Relaxed structures: amorphous Si69Al31 oxynitride with 48% N

A learned potential made each cell by melting and quenching, and DFT then relaxed it at 0 K.

A cell of the glass, with its volume free (Al12N28O30Si27), relaxed in r2SCAN+rVV10:
97
Lattice="10.5856 0 0 0 10.5856 0 0 0 10.5856" pbc="T T T"
N 7.734 9.419 0.002
O 10.091 8.129 0.073
Al 0.682 3.917 0.171
O 5.515 0.496 0.356
Si 8.439 2.971 0.434
N 7.539 6.356 0.353
N 2.077 7.533 0.372
N 7.91 1.41 0.944
N 0.07 5.507 0.896
O 3.981 4.713 1.211
Al 7.44 8.037 1.196
O 3.086 10.494 1.243
Si 3.403 3.164 1.27
O 1.73 3.445 1.509
Al 8.909 5.783 1.507
O 8.479 4.02 1.724
Si 9.06 0.862 2.01
Si 2.268 7.515 2.116
O 9.613 9.986 2.069
O 6.321 8.757 2.264
N 8.818 7.371 2.388
N 3.99 7.476 2.417
N 4.126 2.358 2.58
Si 3.801 5.713 2.571
O 0.998 8.407 2.653
Al 3.408 0.61 2.812
Al 0.864 4.782 2.798
N 2.145 5.978 2.831
Si 9.971 8.581 2.86
N 9.689 1.973 3.026
Si 5.031 8.604 3.191
Al 8.546 3.502 3.517
O 4.346 9.995 3.624
N 1.782 0.762 3.664
Si 5.041 3.253 3.723
O 4.638 4.864 3.678
Si 0.624 1.985 3.844
N 6.791 3.247 3.93
N 9.668 5.179 3.898
N 1.06 3.558 4.201
Al 8.778 6.83 4.258
N 9.471 8.563 4.45
O 5.522 7.94 4.599
Si 10.406 4.22 5.181
Si 1.63 0.328 5.29
N 4.88 2.573 5.334
O 9.157 3.109 5.309
O 0.275 1.33 5.447
Si 6.586 2.802 5.562
N 7.62 6.612 5.664
Si 10.012 9.013 5.94
O 7.394 1.382 6
Si 6.215 7.582 5.968
N 1.054 9.55 6.01
O 2.86 0.785 6.188
Al 9.238 1.459 6.166
Si 4.1 1.743 6.538
O 8.977 10.21 6.533
O 0.198 4.64 6.681
N 0 7.514 6.723
N 3.37 8.191 6.775
N 6.956 3.774 6.911
Si 7.058 5.477 6.864
O 6.198 8.982 6.948
N 5.53 6.352 6.99
Si 1.647 8.318 7.005
O 5.101 0.566 7.114
Al 7.005 0.023 7.169
O 2.779 5.647 7.297
Si 3.953 6.722 7.523
Al 4.404 9.56 7.557
O 3.524 2.7 7.729
O 9.401 2.104 7.85
Al 1.298 5.111 7.9
Si 9.559 6.946 7.954
N 8.235 5.833 8.139
Al 7.61 2.656 8.276
O 8.926 8.346 8.459
O 1.571 8.42 8.646
O 1.297 1.57 8.678
N 7.199 0.92 8.778
Si 2.566 2.544 9.011
O 0.217 6.223 8.97
Si 10.313 1.539 9.133
O 3.965 7.142 9.124
O 1.736 4.006 9.267
N 3.749 9.803 9.325
O 10.012 10.582 9.523
Si 2.908 8.31 9.643
Si 7.653 5.381 9.66
N 7.538 3.719 9.793
Si 9.191 9.204 9.805
Si 7.016 0.359 10.369
N 3.426 2.146 10.406
N 10.024 2.655 10.399
Si 3.945 0.399 10.568
Si 0.548 6.897 10.551

A cell of the glass, with its volume free (Al13N29O32Si28), relaxed in r2SCAN+rVV10:
102
Lattice="10.47 0 0 0 10.47 0 0 0 10.47" pbc="T T T"
Si 0.215 3.958 0.043
N 1.635 4.868 0.063
N 5.353 2.858 0.436
Al 2.52 0.472 0.537
Al 10.338 8.924 0.62
O 4.259 0.237 0.742
O 1.857 9.315 0.857
N 4.329 5.498 0.982
Si 2.621 7.897 1.102
Si 5.369 1.379 1.243
Al 5.615 9.175 1.15
N 9.294 1.215 1.467
O 8.431 6.101 1.458
O 8.845 8.704 1.501
N 6.588 0.224 1.559
O 4.155 8.173 1.601
O 0.126 3.723 1.706
Al 4.657 3.892 1.826
Al 1.534 4.922 1.932
O 2.865 3.611 2.121
N 1.774 6.879 2.091
Al 4.896 6.607 2.346
Si 8.131 7.468 2.262
O 6.453 7.638 2.309
Si 7.974 0.706 2.428
N 1.887 1.19 2.481
Al 0.072 2.096 2.49
N 4.693 1.955 2.818
Si 3.052 2.35 3.136
O 0.576 9.3 3.162
N 7.344 2.03 3.375
O 5.203 4.681 3.387
N 1.17 5.077 3.704
Si 1.923 6.573 3.743
O 3.711 6.601 3.741
Si 1.773 10.331 3.702
N 8.932 7.416 3.784
N 8.5 10.183 3.789
O 3.301 9.776 3.96
Si 5.851 1.759 4.096
Si 9.669 8.958 4.074
N 10.137 2.467 4.296
Al 8.299 2.961 4.557
O 3.285 3.055 4.61
Si 0.075 4.155 4.558
N 8.875 4.669 4.55
N 5.794 0.191 4.776
Si 4.593 4.136 4.844
O 1.283 0.538 5.023
Si 8.561 6.243 4.984
Si 7.474 10.354 5.176
N 2.005 7.314 5.284
Si 4.363 9.773 5.256
N 5.865 3.017 5.405
Si 3.658 6.853 5.412
O 7.004 6.391 5.477
N 4.794 8.111 5.645
O 10.145 9.016 5.618
Al 10.289 1.099 5.801
O 7.381 8.902 5.878
O 0.712 4.274 6.049
N 4.017 5.26 6.014
N 8.298 1.006 6.247
Si 6.36 7.705 6.203
O 9.652 6.496 6.268
Al 0.677 7.792 6.469
O 3.665 10.446 6.532
Si 5.822 2.603 7.106
Si 10.389 5.179 7.115
O 9.143 4.13 7.438
Al 3.224 4.324 7.435
N 0.51 1.068 7.499
O 4.227 2.776 7.503
N 5.976 1.052 7.766
O 6.361 7.491 7.786
Si 7.65 0.687 7.912
Al 4.056 0.905 7.926
N 1.047 6.09 7.918
N 1.278 8.657 8.006
O 1.884 3.466 8.06
O 6.676 3.654 8.173
O 7.858 9.638 8.459
Si 0.939 10.213 8.488
Si 1.353 2.082 8.564
Si 8.361 3.481 8.711
O 4.007 4.942 8.947
Si 1.191 7.306 9.034
Si 7.142 8.263 8.988
N 2.493 0.795 9.118
N 8.405 1.796 9.056
O 8.318 7.237 9.474
Al 5.538 4.222 9.715
N 10.349 10.239 9.848
N 9.12 4.47 9.939
N 0.421 2.378 9.977
O 2.755 7.187 9.975
O 6.688 5.403 10.066
O 6.046 8.575 10.086
Si 9.603 1.235 10.237
Si 3.153 5.515 10.255
Si 8.177 5.853 10.345
O 0.258 7.431 10.316

A cell of the glass, with its volume free (Al12N28O30Si27), relaxed in r2SCAN+rVV10:
97
Lattice="10.4484 0 0 0 10.4484 0 0 0 10.4484" pbc="T T T"
O 8.764 1.573 0.082
Al 8.629 3.287 0.109
O 2.867 1.024 0.327
N 2.005 5.156 0.267
Si 1.098 3.781 0.559
N 0.398 0.092 0.775
N 5.367 2.164 0.89
O 9.993 4.422 0.879
N 0.453 7.39 1.099
N 5.051 9.754 1.104
Si 6.013 3.744 1.239
Al 9.925 9.021 1.312
Si 1.639 0.995 1.407
O 7.58 3.658 1.407
Al 2.105 6.465 1.556
O 1.367 2.645 1.684
Si 10.063 5.956 1.689
N 3.787 6.978 1.86
Si 5.466 0.833 1.986
Si 4.714 8.418 2.172
O 8.609 6.266 2.263
N 8.576 8.959 2.539
N 5.298 4.447 2.605
N 6.11 7.387 2.581
O 6.918 0.689 2.655
O 0.852 5.507 2.705
O 2.019 0.212 2.758
Si 4.941 6.096 2.856
Si 7.774 7.505 2.98
N 4.383 1.379 3.221
O 9.343 1.025 3.449
Si 8.139 10.38 3.367
Al 4.339 3.184 3.549
O 2.853 4.194 3.566
N 4.004 9.038 3.65
Si 3.308 0.153 3.766
Al 1.066 4.149 3.936
O 0.843 2.497 4.381
N 4.359 6.328 4.546
O 9.731 4.712 4.604
N 7.905 7.305 4.696
Si 10.167 1.456 4.775
O 7.797 10.011 4.924
Si 3.232 5.077 5.006
Si 4.345 8.057 5.062
O 2.764 0.517 5.222
N 4.228 3.653 5.538
N 1.612 5.182 5.459
O 0.172 7.447 5.607
O 5.705 8.827 5.575
Si 8.689 3.969 5.723
N 7.027 4.477 5.667
Si 0.126 5.87 5.729
O 9.034 2.402 5.757
Si 7.586 6.124 5.835
Si 7.326 8.642 5.772
N 10.401 0.198 5.857
Al 3.486 1.839 6.087
O 3.31 7.996 6.285
O 5.045 1.172 6.377
Si 5.55 4.181 6.542
Al 10.404 8.902 6.475
N 9.098 5.429 6.738
O 6.686 7.066 6.754
Al 8.873 0.512 7.091
N 8.514 8.968 7.16
Al 1.103 0.601 7.345
N 2.226 1.993 7.35
O 7.34 1.006 7.61
Si 5.818 1.302 7.744
O 1.401 9.23 7.681
N 5.068 5.323 7.764
O 5.833 3.055 7.867
O 2.104 4.727 8.033
Al 3.057 8.321 7.953
N 10.108 0.862 8.363
Al 5.875 6.911 8.357
Si 2.209 3.149 8.505
Si 8.865 5.677 8.597
N 10.415 6.267 8.921
N 4.7 8.28 8.859
Si 8.149 8.522 8.877
Si 4.991 4.155 8.976
N 7.701 6.865 9.03
N 4.97 0.662 9.093
O 8.484 4.186 9.066
Si 1.576 5.747 9.165
O 2.159 7.313 9.165
N 3.695 3.162 9.378
O 0.967 2.997 9.594
Al 0.445 7.9 9.644
O 6.971 9.409 9.552
N 9.462 9.064 9.847
Si 5.367 9.55 9.773
Si 9.782 0.464 9.919
Si 4.186 1.738 10.17
O 5.727 4.633 10.313

A cell of the glass, with its volume free (Al13N29O32Si28), relaxed in r2SCAN+rVV10:
102
Lattice="10.6476 0 0 0 10.6476 0 0 0 10.6476" pbc="T T T"
Si 5.056 4.528 0.529
Si 10.103 0.305 0.594
N 9.324 4.506 0.566
Si 0.206 3.361 0.847
N 3.734 5.561 0.846
O 9.798 9.459 1.121
O 2.961 10.405 1.116
O 6.525 7.522 1.363
N 10.442 1.799 1.58
O 1.279 4.298 1.707
N 6.286 4.573 1.846
Si 8.166 4.556 1.913
O 5.213 9.652 2.071
Si 2.814 4.877 2.156
Si 3.728 10.079 2.52
Si 6.18 8.491 2.622
Al 9.295 8.929 2.656
N 3.667 3.553 2.78
O 8.495 3.322 2.871
N 8.123 5.925 3.031
Al 5.45 3.403 3.144
Si 6.392 5.844 3.223
Si 10.494 1.367 3.268
O 2.716 6.07 3.306
N 7.579 9.079 3.253
O 10.01 10.438 3.445
O 1.444 1.303 3.538
O 6.198 1.887 3.465
N 5.353 7.186 3.479
N 3.062 8.861 3.525
N 3.823 0.666 3.774
Al 2.841 2.304 3.804
Si 3.643 7.312 3.884
N 10.185 7.808 3.856
O 5.996 4.692 4.34
Si 9.31 6.436 4.258
Al 8.914 3.458 4.539
Si 5.282 1.166 4.611
O 10.138 4.931 4.62
N 10.028 2.085 4.776
Al 7.569 9.954 4.793
Al 10.408 9.337 4.89
Al 2.83 10.064 4.901
O 6.093 10.612 5.287
N 2.042 2.928 5.504
O 3.544 7.317 5.535
O 1.149 10.268 5.498
N 4.815 2.469 5.598
O 8.453 6.56 5.619
Al 0.857 1.436 5.678
Al 0.865 4.425 5.715
N 8.953 9.778 5.86
O 7.828 3.708 5.958
Al 5.8 4.025 5.999
N 4.032 4.761 6.36
O 3.513 10.642 6.365
Si 3.48 3.145 6.471
Si 3.164 6.148 6.599
N 1.487 5.938 6.695
Al 7.927 6.734 7.203
Al 8.841 3.732 7.412
N 0.136 3.965 7.456
N 6.154 6.29 7.49
Si 8.84 9.634 7.5
O 0.825 1.299 7.647
N 5.265 9.073 7.751
Si 3.971 10.275 7.837
O 5.973 3.586 7.87
O 8.219 8.214 7.974
O 10.406 9.597 8.006
N 3.391 2.67 8.126
O 3.567 6.935 8.1
Si 5.132 7.468 8.113
N 7.738 0.144 8.172
Si 0.924 5.369 8.185
N 8.259 5.166 8.403
Si 0.171 2.593 8.533
Si 6.536 4.984 8.521
Si 0.973 10.486 8.541
N 9.171 2.411 8.592
N 5.038 0.651 8.71
N 2.576 9.928 8.744
Si 6.285 10.103 8.702
Si 5.104 2.335 9.013
O 2.289 5.103 9.206
O 10.553 6.089 9.24
Si 8.034 1.415 9.294
Si 2.761 3.443 9.504
O 6.678 2.197 9.734
O 5.248 7.339 9.789
Si 9.098 5.647 9.879
N 1.063 2.992 9.957
O 6.11 5.058 10.043
Al 3.284 6.684 10.094
O 6.739 9.321 10.086
N 0.794 10.644 10.22
N 4.287 3.207 10.345
O 8.141 6.904 10.295
Si 6.757 7.769 10.478
Si 2.244 9.688 10.478
O 8.717 0.782 10.59
O 2.399 8.074 10.625

A cell of the glass, with its volume free (Al12N28O30Si27), relaxed in r2SCAN+rVV10:
97
Lattice="10.4638 0 0 0 10.4638 0 0 0 10.4638" pbc="T T T"
Si 9.05 8.038 0.06
Si 1.9 4.773 0.154
Si 6.754 0.975 0.373
Si 6.094 8.555 0.502
N 7.442 7.568 0.581
N 1.037 10.144 0.626
N 6.242 4.891 0.701
O 3.463 4.688 0.838
O 5.331 1.385 0.918
Si 2.33 0.761 1.045
O 7.822 1.913 1.089
O 4.852 8.056 1.301
O 6.882 9.946 1.267
O 0.87 4.558 1.403
Si 9.717 4.325 1.46
N 9.8 8.195 1.562
O 1.7 2.005 1.928
N 8.465 5.453 2.05
Si 0.791 8.992 1.962
O 2.042 7.997 2.098
N 3.431 10.42 2.055
Si 6.834 4.703 2.34
Al 8.358 7.324 2.326
Si 4.684 1.046 2.409
O 9.604 2.999 2.384
Al 3.647 8.6 2.443
Al 3.98 4.385 2.607
Si 8.224 2.168 2.665
N 4.162 2.597 2.783
Si 7.133 9.989 3.036
Si 2.508 2.565 3.244
N 7.096 3.278 3.317
O 0.751 9.948 3.311
N 8.369 0.637 3.424
N 5.457 5.203 3.41
O 7.508 8.456 3.361
N 5.673 0.228 3.607
N 2.416 4.247 3.582
O 4.357 7.87 3.865
Si 4.968 6.542 4.492
N 2.422 1.525 4.599
Si 1.302 0.21 4.663
Al 5.957 3.651 4.762
Si 2.309 5.037 5.053
Al 8.709 0.754 5.251
O 3.737 5.801 5.309
O 1.009 6.029 5.251
Al 5.622 0.817 5.357
O 6.289 6.666 5.397
N 0.03 0.977 5.464
O 4.709 2.387 5.473
O 2.035 9.616 5.63
O 7.178 1.537 5.802
Si 3.087 2.346 5.964
N 2.222 3.812 6.302
O 6.197 4.186 6.433
Si 0.725 6.588 6.765
O 10.335 8.041 6.828
O 5.699 10.427 7.014
Si 10.381 1.029 7.143
Al 6.529 6.805 7.095
N 8.849 0.188 7.188
Al 1.741 8.897 7.152
O 4.997 7.696 7.433
N 2.105 7.16 7.452
O 7.508 8.132 7.476
N 3.18 1.708 7.555
Al 7.295 1.098 7.667
Si 1.15 3.846 7.657
N 0.133 5.248 7.664
Al 8.995 8.859 7.663
N 10.423 2.618 7.784
Si 6.413 3.941 8.014
Si 5.096 9.248 8.002
N 0.965 0.008 8.234
N 7.682 2.868 8.323
N 3.395 9.374 8.287
Al 3.537 7.279 8.402
O 6.795 5.533 8.479
Si 2.685 0.412 8.57
Si 3.427 2.714 8.989
N 4.905 3.638 9.004
Si 9.218 2.835 9.057
N 2.107 3.836 9.179
O 6.917 0.655 9.324
Si 10.257 5.645 9.278
N 9.114 6.791 9.432
O 5.71 9.028 9.485
O 9.389 9.327 9.509
O 4.28 6.27 9.566
Si 0.057 0.075 9.787
O 9.681 1.448 9.88
N 2.949 1.331 9.984
O 1.204 6.118 10.02
N 9.429 4.25 10.104
Si 4.832 4.913 10.217
Al 7.614 5.825 10.181
